Relaxed crystal structures

NbMoSe4 (Pm), relaxed in rev-vdW-DF2:
{"group": "Pm", "cell": {"a": 5.867, "b": 3.387, "c": 6.598, "beta": 107.3}, "sites": [["Nb", "1a", 0, 0, 0], ["Mo", "1b", 0.4904, 0.5, 0.9996], ["Se", "1a", 0.5703, 0, 0.7381], ["Se", "1a", 0.7451, 0, 0.2607], ["Se", "1b", 0.0748, 0.5, 0.73], ["Se", "1b", 0.255, 0.5, 0.268]]}

NbWMoRe (F-43m), relaxed in rev-vdW-DF2:
{"group": "F-43m", "cell": {"a": 6.337}, "sites": [["Nb", "4a", 0, 0, 0], ["Re", "4c", 0.25, 0.25, 0.25], ["W", "4b", 0.5, 0.5, 0.5], ["Mo", "4d", 0.75, 0.75, 0.75]]}

NbMoTe4 (Pm), relaxed in rev-vdW-DF2:
{"group": "Pm", "cell": {"a": 6.26, "b": 3.628, "c": 7.101, "beta": 107.3}, "sites": [["Nb", "1a", 0, 0, 0], ["Mo", "1b", 0.475, 0.5, 0.999], ["Te", "1a", 0.5638, 0, 0.7407], ["Te", "1a", 0.7375, 0, 0.2576], ["Te", "1b", 0.0632, 0.5, 0.7234], ["Te", "1b", 0.2502, 0.5, 0.2745]]}

Pb2NbMoSe4 (Pmm2), relaxed in rev-vdW-DF2:
{"group": "Pmm2", "cell": {"a": 3.405, "b": 9.494, "c": 5.934}, "sites": [["Nb", "1a", 0, 0, 0], ["Mo", "1c", 0.5, 0, 0.4973], ["Se", "2g", 0, 0.1725, 0.6624], ["Se", "2h", 0.5, 0.1758, 0.1702], ["Pb", "1b", 0, 0.5, 0.6644], ["Pb", "1d", 0.5, 0.5, 0.1693]]}

Ta2NbMoAs4 (Pmm2), relaxed in rev-vdW-DF2:
{"group": "Pmm2", "cell": {"a": 3.416, "b": 3.459, "c": 11.571}, "sites": [["Nb", "1a", 0, 0, 0], ["Ta", "1b", 0, 0.5, 0.2542], ["Mo", "1d", 0.5, 0.5, 0.4993], ["Ta", "1c", 0.5, 0, 0.7477], ["As", "1a", 0, 0, 0.4225], ["As", "1b", 0, 0.5, 0.6667], ["As", "1d", 0.5, 0.5, 0.9174], ["As", "1c", 0.5, 0, 0.1703]]}

NbMoIrPt (Pmm2), relaxed in LDA:
{"group": "Pmm2", "cell": {"a": 4.475, "b": 2.747, "c": 4.857}, "sites": [["Nb", "1a", 0, 0, 0], ["Ir", "1b", 0, 0.5, 0.4929], ["Mo", "1c", 0.5, 0, 0.3473], ["Pt", "1d", 0.5, 0.5, 0.8411]]}

NbMoTe2Se2 (P-6m2), relaxed in rev-vdW-DF2:
{"group": "P-6m2", "cell": {"a": 3.504, "c": 13.06}, "sites": [["Nb", "1a", 0, 0, 0], ["Se", "2h", "1/3", "2/3", 0.1271], ["Mo", "1d", "1/3", "2/3", 0.5], ["Te", "2i", "2/3", "1/3", 0.3606]]}

Hg2NbMoSe4 (Pmm2), relaxed in optB88-vdW:
{"group": "Pmm2", "cell": {"a": 3.412, "b": 9.524, "c": 5.909}, "sites": [["Nb", "1a", 0, 0, 0], ["Mo", "1c", 0.5, 0, 0.4933], ["Se", "2g", 0, 0.174, 0.6586], ["Se", "2h", 0.5, 0.1777, 0.1667], ["Hg", "1b", 0, 0.5, 0.9804], ["Hg", "1d", 0.5, 0.5, 0.4816]]}

NbMoIr5Pt (Amm2), relaxed in LDA:
{"group": "Amm2", "cell": {"a": 4.389, "b": 5.503, "c": 9.47}, "sites": [["Nb", "2a", 0, 0, 0], ["Ir", "2a", 0, 0, 0.4974], ["Ir", "4d", 0, 0.2476, 0.2475], ["Mo", "2b", 0.5, 0, 0.3289], ["Pt", "2b", 0.5, 0, 0.8295], ["Ir", "4e", 0.5, 0.2438, 0.5814]]}

NbMoOsPt (Pmm2), relaxed in LDA:
{"group": "Pmm2", "cell": {"a": 4.483, "b": 2.763, "c": 4.84}, "sites": [["Nb", "1a", 0, 0, 0], ["Os", "1b", 0, 0.5, 0.4918], ["Mo", "1c", 0.5, 0, 0.3522], ["Pt", "1d", 0.5, 0.5, 0.8456]]}

NbMoTe4 (Cm), relaxed in rev-vdW-DF2:
{"group": "Cm", "cell": {"a": 13.751, "b": 3.629, "c": 6.256, "beta": 98.83}, "sites": [["Nb", "2a", 0, 0, 0], ["Mo", "2a", 0, 0.5, 0.5233], ["Te", "2a", 0.8702, 0, 0.305], ["Te", "2a", 0.1291, 0, 0.3918], ["Te", "2a", 0.8628, 0.5, 0.7961], ["Te", "2a", 0.1369, 0.5, 0.8887]]}
